Relaxed point defects in GeSi7 (P63mc)

Each is one defect in a periodic cell, named by the atoms that it adds and removes. Nearby atoms may have rearranged, and its site needn't be the most stable one. Unless it was free, the lattice is the bulk crystal's, which may come from another functional.

One Ge vacancy (Ge11Si84, charge +2), loosely relaxed in r2SCAN:
95
Lattice="0 0 12.6772 11.5732 6.6818 0 0 13.3636 0" pbc="T T T"
Ge 0 -0.001 0.006
Si 1.965 3.325 0.003
Ge 3.86 6.693 0.003
Si 7.7 6.678 0.01
Si 1.923 10.035 0.003
Si 9.652 10.011 0.001
Si 3.862 13.403 -0.001
Ge 7.726 13.36 0.003
Si 5.725 16.667 0.039
Si 9.631 16.693 0.01
Si 0.002 6.642 2.341
Si 1.954 10.049 2.346
Si 5.751 10.049 2.342
Si 9.674 10.035 2.344
Si 1.916 3.366 2.363
Si 7.683 6.626 2.352
Si 3.855 6.707 2.397
Si 11.549 6.669 2.399
Si 7.737 13.349 2.397
Si 3.88 13.355 2.358
Si 5.705 16.651 2.427
Si 9.577 16.706 2.351
Si 0.025 2.211 3.184
Si 5.739 5.547 3.197
Si 1.954 5.576 3.189
Si 9.616 5.553 3.182
Ge 0 8.906 3.183
Si 3.853 8.94 3.178
Ge 7.712 8.913 3.184
Si 9.67 12.231 3.179
Si 1.931 12.288 3.182
Si 5.807 12.27 3.189
Si 7.679 15.557 3.2
Si 3.892 2.254 5.464
Si 11.566 8.931 5.547
Si 3.863 8.951 5.55
Si 1.945 12.238 5.545
Si 1.908 5.583 5.55
Si 5.811 5.583 5.557
Si 9.617 5.554 5.553
Si 0.004 8.917 5.589
Si 7.721 8.913 5.589
Si 5.785 12.229 5.55
Si 9.681 12.237 5.551
Si 7.74 15.608 5.559
Si 1.939 3.352 6.274
Si 5.813 3.358 6.3
Si 3.87 13.375 6.275
Si 0.002 6.69 6.356
Ge 3.862 6.703 6.362
Si 7.723 6.687 6.361
Ge 11.572 6.681 6.36
Si 1.937 10.029 6.354
Si 5.793 10.024 6.357
Si 9.652 10.029 6.355
Ge 7.734 13.358 6.363
Si 9.652 16.711 6.363
Si 1.976 3.317 8.66
Si 5.739 3.314 8.677
Si 0.01 6.705 8.705
Si 7.705 6.702 8.711
Si 1.9 10.019 8.704
Si 5.808 10.021 8.705
Si 9.626 10.001 8.705
Si 3.86 13.419 8.662
Si 9.655 16.688 8.713
Si 3.857 6.697 8.755
Si 11.562 6.676 8.753
Si 7.728 13.355 8.754
Si 1.935 1.118 9.475
Ge 0.022 4.442 9.484
Ge 7.689 4.44 9.506
Si 3.858 4.455 9.481
Si 1.926 7.811 9.508
Si 5.793 7.813 9.509
Si 9.631 7.791 9.511
Si 7.726 11.124 9.508
Ge 3.856 11.162 9.484
Si 5.789 14.477 9.48
Si 9.662 14.474 9.509
Si 11.563 17.808 9.512
Si 1.952 1.127 11.855
Si 0.013 4.444 11.92
Si 3.858 4.439 11.861
Si 7.687 4.438 11.948
Si 1.912 7.819 11.878
Si 5.812 7.822 11.878
Si 9.618 7.796 11.882
Si 7.728 11.108 11.878
Si 3.855 11.152 11.92
Si 5.775 14.484 11.859
Si 9.68 14.486 11.878
Si 11.561 17.792 11.883
Si 0.015 6.679 12.675
Si 5.791 10.039 12.676

One Ge vacancy (Ge11Si84, charge -2), relaxed in r2SCAN:
95
Lattice="0 0 12.6772 11.5732 6.6818 0 0 13.3636 0" pbc="T T T"
Ge 0.016 0.009 0.017
Si 5.787 3.358 0.026
Si 0.035 6.635 0.042
Ge 3.865 6.665 0.02
Si 7.725 6.68 0.001
Si 5.798 10.038 0.008
Si 9.697 10.025 0.043
Si 3.844 13.367 0.011
Ge 7.702 13.377 0.005
Si 9.645 16.693 0.007
Si 2.093 3.241 0.257
Si 3.651 13.67 2.344
Si 5.458 3.325 2.366
Si 0.101 6.52 2.394
Si 3.839 6.686 2.427
Si 7.689 6.674 2.353
Si 11.541 6.691 2.426
Si 1.927 10.035 2.351
Si 9.817 10.001 2.396
Si 5.735 10.146 2.361
Si 7.679 13.383 2.408
Si 9.534 16.677 2.361
Si 2.879 2.767 2.718
Si 5.773 5.553 3.131
Si 1.91 12.258 3.133
Si 5.641 12.418 3.135
Si 7.526 15.627 3.131
Si 0.288 2.24 3.158
Si 2.074 5.293 3.179
Si 9.609 5.552 3.152
Si 3.849 8.934 3.154
Ge 7.75 8.963 3.154
Si 9.655 12.232 3.159
Ge 11.555 15.512 3.156
Si 3.713 2.32 5.281
Si 0.001 2.268 5.527
Si 1.906 5.556 5.538
Si 5.797 5.569 5.513
Si 9.602 5.569 5.531
Si 3.842 8.954 5.533
Si 9.657 12.248 5.54
Si 1.936 12.25 5.514
Si 5.709 12.296 5.513
Si 7.648 15.642 5.51
Si 7.703 8.939 5.573
Si 11.55 15.593 5.574
Si 5.673 3.338 6.262
Ge 3.853 6.697 6.348
Si 7.697 6.701 6.332
Ge 11.562 6.698 6.342
Si 1.911 10.042 6.333
Si 5.766 10.069 6.323
Ge 7.694 13.384 6.332
Si 3.807 13.478 6.258
Si 9.603 16.711 6.322
Si 1.908 3.358 6.384
Si 9.651 10.034 6.351
Si 11.572 13.362 6.354
Si 5.717 3.328 8.634
Si 3.832 13.427 8.63
Si 1.937 3.336 8.708
Si 3.85 6.686 8.748
Si 7.699 6.714 8.686
Si 11.561 6.685 8.742
Si 1.89 10.015 8.687
Si 5.795 10.032 8.683
Si 9.635 10.019 8.715
Si 7.701 13.371 8.743
Si 11.571 13.366 8.719
Si 9.642 16.688 8.682
Si 1.925 1.127 9.499
Ge 7.681 4.449 9.476
Si 3.845 4.45 9.51
Si 1.917 7.805 9.51
Si 5.784 7.817 9.506
Si 9.627 7.8 9.508
Si 7.717 11.132 9.511
Ge 3.843 11.171 9.475
Si 5.758 14.493 9.485
Si 9.652 14.478 9.514
Si 11.553 17.812 9.503
Ge 0.024 4.437 9.593
Si 1.976 1.143 11.862
Si 3.861 4.405 11.878
Si 1.917 7.802 11.89
Si 5.819 7.817 11.89
Si 9.635 7.818 11.887
Si 0.003 11.113 11.886
Si 3.871 11.149 11.9
Si 7.753 11.112 11.898
Si 5.747 14.512 11.87
Si 9.698 14.466 11.901
Si 7.717 17.809 11.901
Si 0.137 4.379 12.038
Si 1.936 10.022 12.674

One Ge vacancy (Ge11Si84, charge -4), loosely relaxed in r2SCAN:
95
Lattice="0 0 12.6772 11.5732 6.6818 0 0 13.3636 0" pbc="T T T"
Si 0.015 0.007 1.885
Si 1.869 3.338 2.326
Si 7.748 6.641 2.322
Si 9.697 10.024 2.326
Si 1.959 10.063 2.326
Si 3.822 13.316 2.324
Si 9.626 16.755 2.322
Si 3.859 6.673 2.404
Si 5.774 10.031 2.353
Si 11.571 13.347 2.353
Si 7.711 13.364 2.404
Si 5.8 16.708 2.353
Ge 3.826 2.212 3.144
Si 9.734 5.622 3.082
Si 11.564 8.806 3.094
Ge 7.731 8.897 3.146
Si 1.834 12.29 3.093
Si 7.727 15.608 3.15
Ge 11.569 15.612 3.144
Si 1.911 5.545 3.155
Si 5.808 5.565 3.151
Si 3.845 8.917 3.152
Si 9.645 12.231 3.155
Si 5.754 12.25 3.155
Si 0.002 2.244 5.487
Si 1.905 5.541 5.542
Si 5.826 5.56 5.538
Si 3.853 8.944 5.537
Si 1.941 12.245 5.487
Si 5.751 12.24 5.541
Si 9.671 12.233 5.54
Si 7.728 15.632 5.537
Si 9.637 18.925 5.476
Si 0.005 8.917 5.565
Si 7.726 8.907 5.567
Si 3.855 15.588 5.568
Si 5.795 10.021 6.349
Ge 0.003 0.002 6.351
Si 1.92 3.323 6.365
Si 5.791 3.343 6.353
Si 0.006 6.687 6.351
Ge 3.865 6.682 6.362
Si 7.747 6.678 6.354
Si 1.93 10.045 6.356
Si 9.665 10.014 6.356
Si 3.839 13.361 6.363
Ge 7.718 13.37 6.36
Si 9.66 16.73 6.355
Si 1.932 3.273 8.728
Si 7.753 6.724 8.717
Si 1.873 10.027 8.718
Si 5.795 10.014 8.707
Si 9.626 9.964 8.717
Si 3.801 13.408 8.727
Si 11.567 13.38 8.708
Si 5.766 16.689 8.712
Si 9.696 16.718 8.718
Si 11.562 20.034 8.738
Si 3.859 6.671 8.77
Si 7.711 13.359 8.768
Si 3.842 4.423 9.526
Ge 7.725 4.462 9.525
Si 1.92 7.805 9.519
Si 5.811 7.797 9.523
Ge 3.845 11.143 9.527
Si 7.725 11.112 9.521
Ge 11.57 11.124 9.53
Si 5.76 14.471 9.524
Si 9.655 14.498 9.523
Si 1.884 1.088 9.642
Si 9.671 7.781 9.628
Si 0.006 11.155 9.626
Si 3.824 4.392 11.91
Si 1.91 7.835 11.902
Si 5.87 7.789 11.906
Si 3.847 11.147 11.949
Si 7.74 11.106 11.905
Si 5.714 14.491 11.907
Si 9.682 14.54 11.907
Si 7.766 17.841 11.948
Si 0.009 4.429 11.951
Si 0.054 11.526 12.045
Si 10.02 7.646 12.055
Si 1.517 14.232 12.08
Si 1.903 3.197 12.648
Si 7.848 6.737 12.644
Si 9.646 9.935 12.645
Si 1.854 10.073 12.647
Si 3.725 13.405 12.645
Si 9.764 16.782 12.642
Si 5.801 3.357 12.673
Si 0.006 6.676 12.671
Ge 3.868 6.671 12.672
Si 5.79 10.023 12.67
Ge 7.701 13.385 12.673

One Ge vacancy (Ge11Si84, charge +1, atomic moments summing to 0.4 μB), loosely relaxed in r2SCAN:
95
Lattice="0 0 12.6772 11.5732 6.6818 0 0 13.3636 0" pbc="T T T"
Ge 0.01 0.007 0.022
Si 1.991 3.326 0.036
Si 0.022 6.683 0.011
Ge 3.868 6.691 0.008
Si 7.718 6.686 0.003
Si 1.935 10.043 0.016
Si 5.797 10.047 0.016
Si 9.663 10.021 0.013
Ge 7.726 13.373 0.007
Si 9.644 16.709 0.002
Si 3.874 13.434 0.053
Si 5.707 3.304 2.324
Si 7.686 6.642 2.348
Si 9.588 16.702 2.348
Si 2.009 3.304 2.415
Si 0.023 6.628 2.355
Si 3.863 6.704 2.405
Si 11.559 6.675 2.418
Si 9.691 10.04 2.356
Si 1.962 10.06 2.36
Si 5.752 10.076 2.359
Si 7.73 13.362 2.404
Si 3.86 13.472 2.441
Si 0.044 2.22 3.188
Si 1.975 5.544 3.195
Si 5.757 5.537 3.161
Si 9.616 5.555 3.167
Ge 0.008 8.904 3.166
Si 3.859 8.94 3.177
Ge 7.718 8.923 3.17
Si 9.668 12.24 3.177
Si 1.942 12.294 3.193
Si 5.786 12.305 3.201
Si 7.668 15.584 3.161
Si 3.796 15.541 5.415
Si 5.798 5.548 5.526
Si 9.611 5.55 5.54
Si 7.708 15.612 5.526
Si 1.903 5.555 5.558
Si 3.855 8.94 5.551
Si 7.709 8.904 5.575
Si 11.547 8.927 5.551
Si 1.93 12.219 5.555
Si 5.766 12.229 5.563
Si 9.67 12.234 5.551
Si 11.567 15.586 5.573
Si 1.92 3.322 6.3
Si 7.706 6.674 6.337
Si 3.841 13.354 6.311
Si 5.747 16.677 6.255
Si 9.638 16.7 6.336
Si -0.001 6.68 6.354
Ge 3.86 6.683 6.353
Ge 11.562 6.675 6.365
Si 1.923 10.012 6.357
Si 5.786 10.018 6.358
Si 9.634 10.022 6.355
Ge 7.72 13.364 6.355
Si 5.731 3.308 8.643
Si 1.956 3.315 8.669
Si 0.001 6.698 8.707
Si 3.855 6.688 8.748
Si 7.705 6.703 8.686
Si 1.903 10.011 8.71
Si 5.8 10.015 8.711
Si 9.622 10.006 8.707
Si 3.849 13.397 8.676
Si 7.718 13.358 8.75
Si 9.658 16.684 8.686
Si 11.563 6.677 8.759
Si 1.936 1.117 9.497
Ge 0.018 4.44 9.51
Si 3.852 4.445 9.477
Si 1.922 7.801 9.513
Si 5.793 7.802 9.511
Si 9.629 7.793 9.51
Si 7.718 11.125 9.513
Ge 3.854 11.157 9.516
Si 5.775 14.476 9.481
Si 9.655 14.477 9.51
Ge 7.699 17.806 9.467
Si 11.564 17.805 9.51
Si 1.965 1.135 11.877
Si 0.035 4.446 11.943
Si 3.878 4.438 11.855
Si 7.723 4.462 11.889
Si 1.921 7.825 11.887
Si 5.821 7.828 11.885
Si 9.632 7.809 11.885
Si 0.004 11.118 11.886
Si 7.736 11.118 11.888
Si 5.778 14.506 11.86
Si 9.688 14.495 11.884
Si 3.867 11.176 11.951
Si 5.792 3.348 12.659

One Ge vacancy (Ge11Si84, charge -1, atomic moments summing to 0.4 μB), loosely relaxed in r2SCAN:
95
Lattice="0 0 12.6772 11.5732 6.6818 0 0 13.3636 0" pbc="T T T"
Ge 0.013 0.012 0.02
Si 5.795 3.363 0.009
Si 0.033 6.649 0.032
Ge 3.868 6.68 0.01
Si 5.802 10.044 0.005
Si 9.699 10.026 0.044
Si 3.854 13.387 0.02
Ge 7.708 13.378 0.001
Si 9.646 16.698 0.003
Si 2.11 3.274 0.246
Si 5.462 3.327 2.344
Si 7.694 6.668 2.346
Si 1.928 10.035 2.346
Si 0.082 6.531 2.38
Si 3.845 6.681 2.414
Si 11.546 6.696 2.425
Si 9.819 10.004 2.396
Si 5.743 10.121 2.356
Si 7.683 13.38 2.402
Si 3.685 13.626 2.369
Si 9.534 16.68 2.357
Si 2.891 2.776 2.734
Si 5.775 5.555 3.129
Si 1.907 12.261 3.147
Si 5.665 12.393 3.146
Si 7.526 15.624 3.129
Si 0.29 2.248 3.178
Si 2.053 5.327 3.168
Si 9.615 5.555 3.158
Si 3.845 8.935 3.159
Ge 7.759 8.955 3.161
Si 9.651 12.234 3.162
Ge 11.555 15.525 3.162
Si 3.693 2.299 5.297
Si 1.897 5.545 5.536
Si 5.795 5.569 5.507
Si 9.6 5.566 5.536
Si 3.839 8.949 5.535
Si 11.556 8.941 5.537
Si 1.927 12.242 5.524
Si 9.65 12.245 5.541
Si 5.711 12.287 5.521
Si 7.65 15.635 5.506
Si 7.7 8.935 5.577
Si 11.546 15.591 5.576
Si 5.675 3.334 6.237
Ge 3.849 6.69 6.341
Si 7.695 6.697 6.334
Si 1.909 10.033 6.338
Si 5.763 10.061 6.328
Ge 7.69 13.381 6.337
Si 11.565 13.358 6.348
Si 3.802 13.46 6.266
Si 9.6 16.708 6.324
Si 1.89 3.351 6.382
Ge 11.559 6.692 6.356
Si 9.641 10.035 6.36
Si 5.711 3.32 8.618
Si 3.828 13.427 8.643
Si 1.94 3.329 8.712
Si 0.001 6.682 8.716
Si 3.847 6.687 8.743
Si 7.698 6.712 8.685
Si 1.89 10.017 8.692
Si 5.794 10.032 8.687
Si 9.633 10.018 8.723
Si 7.703 13.368 8.744
Si 9.64 16.688 8.681
Si 11.56 6.684 8.754
Si 1.923 1.129 9.515
Ge 7.675 4.446 9.465
Si 3.847 4.45 9.494
Si 1.916 7.807 9.504
Si 5.783 7.816 9.499
Si 9.625 7.799 9.51
Si 7.716 11.131 9.514
Ge 3.842 11.172 9.481
Si 5.759 14.491 9.478
Si 9.652 14.476 9.507
Si 11.551 17.81 9.505
Ge 0.026 4.437 9.59
Si 1.976 1.151 11.888
Si 3.877 4.422 11.865
Si 1.918 7.809 11.883
Si 5.821 7.824 11.88
Si 9.636 7.82 11.886
Si 0.004 11.115 11.885
Si 7.757 11.115 11.899
Si 3.873 11.161 11.91
Si 5.756 14.514 11.863
Si 9.697 14.473 11.891
Si 7.723 17.816 11.889
Si 0.135 4.389 12.041
Si 7.725 6.686 12.671
Si 1.938 10.03 12.672

One Ge vacancy (Ge11Si84, charge -3, atomic moments summing to 0.4 μB), loosely relaxed in r2SCAN:
95
Lattice="0 0 12.6772 11.5732 6.6818 0 0 13.3636 0" pbc="T T T"
Si 0.008 6.684 0.002
Si 5.79 10.031 0.002
Si 5.786 16.702 0.004
Si 0.007 13.366 2.023
Si 1.881 3.335 2.331
Si 7.745 6.634 2.333
Si 9.701 10.007 2.334
Si 1.944 10.078 2.333
Si 3.826 13.322 2.33
Si 9.619 16.749 2.335
Si 3.854 6.685 2.403
Si 5.773 10.027 2.358
Si 11.572 13.346 2.358
Si 7.715 13.356 2.403
Si 5.799 16.71 2.358
Si 0 2.142 3.125
Ge 7.729 8.89 3.148
Si 1.854 12.292 3.125
Ge 11.565 15.61 3.148
Si 9.713 18.97 3.12
Ge 3.833 2.212 3.152
Si 1.914 5.546 3.153
Si 5.799 5.568 3.154
Si 3.836 8.928 3.152
Si 5.758 12.246 3.152
Si 9.649 12.223 3.153
Si 7.721 15.601 3.154
Si 0.007 2.248 5.505
Si 1.905 5.55 5.538
Si 5.82 5.558 5.54
Si 9.627 5.558 5.501
Si 3.85 8.948 5.54
Si 1.95 12.245 5.505
Si 5.755 12.24 5.538
Si 9.676 12.224 5.541
Si 7.723 15.621 5.539
Si 3.855 2.227 5.57
Si 0.001 8.919 5.568
Si 7.724 8.907 5.568
Si 0.006 6.688 6.35
Si 5.794 10.024 6.348
Ge 0.005 13.364 6.336
Si 1.926 3.336 6.359
Ge 3.864 6.687 6.361
Si 7.736 6.679 6.354
Si 1.926 10.043 6.36
Si 9.663 10.008 6.36
Si 3.85 13.364 6.359
Ge 7.723 13.36 6.36
Si 5.791 16.704 6.351
Si 9.651 16.722 6.353
Si 1.944 3.291 8.715
Si 5.758 3.325 8.708
Si 7.742 6.709 8.713
Si 1.876 10.032 8.721
Si 5.799 10.011 8.705
Si 9.628 9.97 8.721
Si 0.012 13.366 8.713
Si 3.822 13.401 8.717
Si 11.57 13.379 8.707
Si 9.68 16.709 8.71
Si 3.855 6.683 8.769
Si 7.714 13.358 8.769
Ge 0.004 4.442 9.524
Si 3.844 4.437 9.523
Si 1.913 7.814 9.522
Si 5.811 7.797 9.522
Ge 3.85 11.142 9.523
Si 7.726 11.109 9.523
Si 5.766 14.473 9.523
Si 9.657 14.491 9.521
Ge 7.714 17.814 9.521
Si 1.912 1.104 9.603
Si 9.674 7.764 9.583
Si 11.559 17.85 9.582
Si 0.023 4.434 11.942
Si 3.834 4.418 11.903
Si 5.871 7.808 11.901
Si 1.885 7.893 11.903
Si 7.779 11.04 11.904
Si 3.843 11.168 11.941
Si 5.732 14.469 11.903
Si 9.688 14.531 11.901
Si 7.724 17.821 11.939
Si 1.602 0.951 12.019
Si 10.009 7.514 11.98
Si 11.491 18.236 11.982
Si 1.927 3.241 12.653
Ge 3.861 6.71 12.674
Si 7.83 6.702 12.655
Si 9.722 9.857 12.658
Si 1.821 10.163 12.657
Ge 7.732 13.34 12.674
Si 3.746 13.417 12.652
Si 9.707 16.771 12.657

One Si vacancy (Ge12Si83, charge +2), loosely relaxed in r2SCAN:
95
Lattice="0 0 12.6772 11.5732 6.6818 0 0 13.3636 0" pbc="T T T"
Ge 3.889 6.685 0.007
Si 1.892 3.355 2.332
Si 5.801 3.38 2.335
Si 7.751 6.673 2.339
Si 1.941 9.982 2.339
Si 5.794 10.051 2.338
Si 9.739 10.104 2.332
Si 3.867 13.34 2.341
Si 9.613 16.692 2.327
Si 3.858 6.703 2.398
Si 0.015 13.354 2.391
Si 7.765 13.406 2.376
Si 9.776 12.363 3.119
Si 0.012 2.228 3.161
Ge 3.87 2.244 3.178
Si 2.015 5.509 3.216
Si 5.82 5.579 3.17
Si 3.883 8.933 3.165
Ge 7.768 8.965 3.162
Si 1.937 12.23 3.166
Si 5.834 12.26 3.163
Ge 11.539 15.526 3.151
Si 7.702 15.621 3.156
Si 9.668 18.914 3.173
Si 0.027 2.257 5.531
Si 5.833 5.575 5.539
Si 3.891 8.959 5.535
Si 1.976 12.243 5.534
Si 5.797 12.248 5.531
Si 9.727 12.275 5.506
Si 7.725 15.644 5.526
Si 9.648 18.922 5.54
Si 3.877 2.242 5.579
Si 1.931 5.563 5.559
Si 0.022 8.901 5.56
Si 7.752 8.935 5.566
Si 1.943 3.344 6.35
Si 5.805 3.363 6.341
Si 7.746 6.701 6.329
Si 1.958 10.027 6.33
Si 5.823 10.04 6.338
Si 9.692 10.051 6.32
Ge 0.028 13.37 6.347
Si 3.886 13.371 6.33
Ge 7.756 13.391 6.322
Si 9.662 16.705 6.329
Si 0.035 6.698 6.373
Ge 3.887 6.712 6.353
Si 0.016 0.012 8.742
Si 1.965 3.341 8.708
Si 5.784 3.341 8.687
Si 0.024 6.717 8.72
Si 7.734 6.72 8.677
Si 1.917 10.013 8.693
Si 5.822 10.021 8.684
Si 9.64 10.034 8.686
Si 3.874 13.393 8.678
Si 7.741 13.371 8.735
Si 9.685 16.699 8.689
Si 3.872 6.693 8.759
Ge 0.019 4.475 9.507
Si 3.88 4.457 9.495
Ge 7.735 4.471 9.485
Si 1.935 7.807 9.524
Si 5.818 7.812 9.494
Si 9.655 7.816 9.482
Si 0.017 11.141 9.49
Ge 3.875 11.144 9.49
Si 7.731 11.14 9.487
Si 1.959 14.487 9.491
Si 5.798 14.489 9.477
Si 9.677 14.49 9.495
Si 0.015 4.439 11.947
Si 3.882 4.439 11.87
Si 7.727 4.475 11.893
Si 1.934 7.824 11.929
Si 5.837 7.827 11.868
Si 9.64 7.82 11.861
Si 0.019 11.126 11.866
Si 3.878 11.149 11.9
Si 7.73 11.121 11.862
Si 1.976 14.494 11.863
Si 5.77 14.508 11.854
Si 9.653 14.521 11.895
Si 11.557 13.37 12.607
Ge 0.014 0.015 12.673
Si 1.96 3.343 12.667
Si 5.803 3.351 12.665
Si 7.736 6.697 12.668
Si 1.941 10.045 12.675
Si 5.801 10.036 12.669
Si 9.646 10.026 12.671
Si 3.875 13.374 12.671
Ge 7.707 13.373 12.666
Si 9.655 16.736 12.662

One Si vacancy (Ge12Si83, charge -2), loosely relaxed in r2SCAN:
95
Lattice="0 0 12.6772 11.5732 6.6818 0 0 13.3636 0" pbc="T T T"
Si 1.917 3.353 0.018
Si 0.021 6.676 0
Ge 3.864 6.698 0.001
Si 7.737 6.717 0.045
Ge 11.546 6.737 0.043
Si 1.921 10.036 0.003
Si 5.797 10.03 0.021
Ge 7.703 13.354 0.001
Si 5.798 16.708 0.002
Si 9.627 10.222 0.29
Si 11.453 13.111 2.337
Si 3.842 13.309 2.349
Si 1.889 3.327 2.376
Si 3.862 6.658 2.404
Si 7.729 6.761 2.398
Si 11.487 6.843 2.444
Si 1.887 10.001 2.359
Si 5.791 9.972 2.379
Si 7.852 13.072 2.384
Si 5.861 16.644 2.356
Si 9.616 16.681 2.351
Si 9.729 11.332 2.779
Si 1.922 5.545 3.132
Ge 7.947 9.12 3.103
Si 5.772 12.195 3.131
Si 7.775 15.422 3.131
Ge 11.513 15.441 3.128
Si 5.833 5.551 3.158
Si 9.616 5.567 3.158
Si 3.843 8.908 3.152
Si 11.39 9.201 3.189
Si 1.854 12.279 3.156
Ge 3.856 15.564 3.153
Si 9.694 12.065 5.302
Si 0.004 2.254 5.542
Si 1.91 5.531 5.515
Si 5.831 5.527 5.539
Si 3.865 8.914 5.529
Si 7.725 8.887 5.533
Si 1.94 12.215 5.536
Si 5.761 12.204 5.511
Si 11.561 15.526 5.545
Si 7.739 15.551 5.508
Si 9.617 18.894 5.539
Si 3.859 15.565 5.566
Si 1.938 3.326 6.344
Ge 3.866 6.652 6.338
Si 1.919 9.983 6.319
Si 5.804 9.993 6.326
Si 3.863 13.332 6.331
Ge 7.783 13.267 6.256
Si 11.526 13.274 6.276
Si 5.811 16.662 6.32
Si 9.651 16.671 6.326
Si 7.728 6.678 6.352
Si 9.64 9.977 6.387
Ge 11.566 20.039 6.359
Si 11.554 13.342 8.646
Si 1.949 3.316 8.693
Si 3.857 6.663 8.741
Si 7.732 6.707 8.715
Si 1.893 9.995 8.677
Si 5.807 9.992 8.676
Si 9.619 9.991 8.712
Si 7.736 13.321 8.684
Si 3.853 13.364 8.684
Si 5.772 16.669 8.678
Si 9.663 16.675 8.685
Si 11.548 6.69 8.774
Si 3.864 4.424 9.505
Si 1.904 7.775 9.472
Si 5.795 7.787 9.504
Ge 3.857 11.11 9.498
Si 7.714 11.107 9.499
Ge 11.572 11.113 9.513
Si 5.798 14.449 9.469
Si 1.94 14.469 9.507
Si 9.655 14.457 9.483
Ge 7.718 17.81 9.504
Si 11.567 17.807 9.51
Si 9.63 7.825 9.603
Si 1.955 1.141 11.887
Si 3.86 4.431 11.889
Si 7.732 4.481 11.922
Si 1.904 7.821 11.86
Si 5.832 7.822 11.882
Si 3.867 11.135 11.913
Si 7.734 11.109 11.866
Si 11.553 11.138 11.917
Si 5.773 14.496 11.857
Si 9.679 14.476 11.867
Si 11.563 17.825 11.897
Si 9.614 7.968 12.019
Si 3.859 13.367 12.672
Si 9.644 16.696 12.676

One Si vacancy (Ge12Si83, charge -4), loosely relaxed in r2SCAN:
95
Lattice="0 0 12.6772 11.5732 6.6818 0 0 13.3636 0" pbc="T T T"
Si 1.891 3.385 1.735
Si 5.768 3.332 2.332
Si 0.018 6.653 2.339
Si 9.696 10.025 2.337
Si 3.855 13.377 2.337
Si 0.008 0.046 2.387
Si 3.818 6.659 2.383
Si 7.701 6.655 2.354
Si 1.948 10.041 2.355
Si 5.765 10.028 2.352
Si 7.717 13.362 2.409
Si 9.616 16.726 2.351
Si 0.117 2.315 3.065
Ge 3.715 2.298 3.071
Si 1.898 5.435 3.068
Si 5.765 5.549 3.148
Si 9.643 5.58 3.151
Si 3.848 8.896 3.157
Ge 7.727 8.915 3.157
Si 5.756 12.249 3.151
Si 9.658 12.24 3.154
Si 1.932 12.261 3.151
Si 7.689 15.609 3.155
Ge 11.561 15.582 3.159
Si 3.844 2.236 5.511
Si 0.024 2.276 5.465
Si 1.901 5.527 5.47
Si 5.808 5.551 5.534
Si 9.633 5.565 5.539
Si 3.859 8.926 5.542
Si 1.96 12.244 5.535
Si 5.755 12.24 5.537
Si 9.68 12.238 5.537
Si 7.704 15.631 5.54
Si 0.003 8.901 5.578
Si 7.735 8.917 5.579
Si 1.935 3.34 6.345
Si 7.72 6.683 6.348
Si 1.936 10.028 6.349
Si 5.793 10.022 6.348
Si 3.86 13.388 6.349
Ge 7.724 13.366 6.35
Si 9.648 16.71 6.35
Ge 0.018 0.034 6.352
Si 5.764 3.338 6.358
Si 0.026 6.666 6.352
Ge 3.843 6.658 6.361
Si 9.684 10.024 6.355
Si 1.942 3.323 8.682
Si 5.709 3.338 8.721
Si 0.01 6.664 8.717
Si 7.716 6.704 8.706
Si 1.905 10 8.705
Si 5.802 10.002 8.704
Si 9.666 10.021 8.72
Si 3.832 13.41 8.709
Si 9.658 16.694 8.706
Si 0.034 0.025 8.769
Si 3.841 6.619 8.78
Si 7.711 13.358 8.756
Ge 7.692 4.445 9.514
Si 1.923 7.789 9.526
Si 5.78 7.783 9.515
Si 9.647 7.801 9.523
Si 0.002 11.139 9.515
Ge 3.856 11.148 9.511
Si 7.728 11.114 9.514
Si 5.777 14.481 9.519
Si 9.665 14.473 9.509
Si 1.952 1.154 9.614
Ge 0.041 4.437 9.647
Si 3.807 4.403 9.647
Si 7.661 4.449 11.933
Si 1.922 7.785 11.914
Si 5.786 7.787 11.899
Si 9.665 7.835 11.911
Si 7.76 11.089 11.899
Si 0.007 11.158 11.901
Si 3.857 11.171 11.929
Si 5.759 14.507 11.906
Si 9.703 14.487 11.894
Si 2.037 1.557 12.033
Si 3.392 4.123 12.092
Si 0.375 4.294 12.127
Ge 3.841 6.518 12.649
Ge 0.125 0.091 12.653
Si 5.643 3.383 12.65
Si 0.009 6.603 12.661
Si 7.729 6.696 12.672
Si 1.93 10.015 12.672
Si 5.789 10.016 12.67
Si 9.755 10.077 12.657
Si 3.795 13.422 12.654
Ge 7.72 13.369 12.675
Si 9.626 16.723 12.671
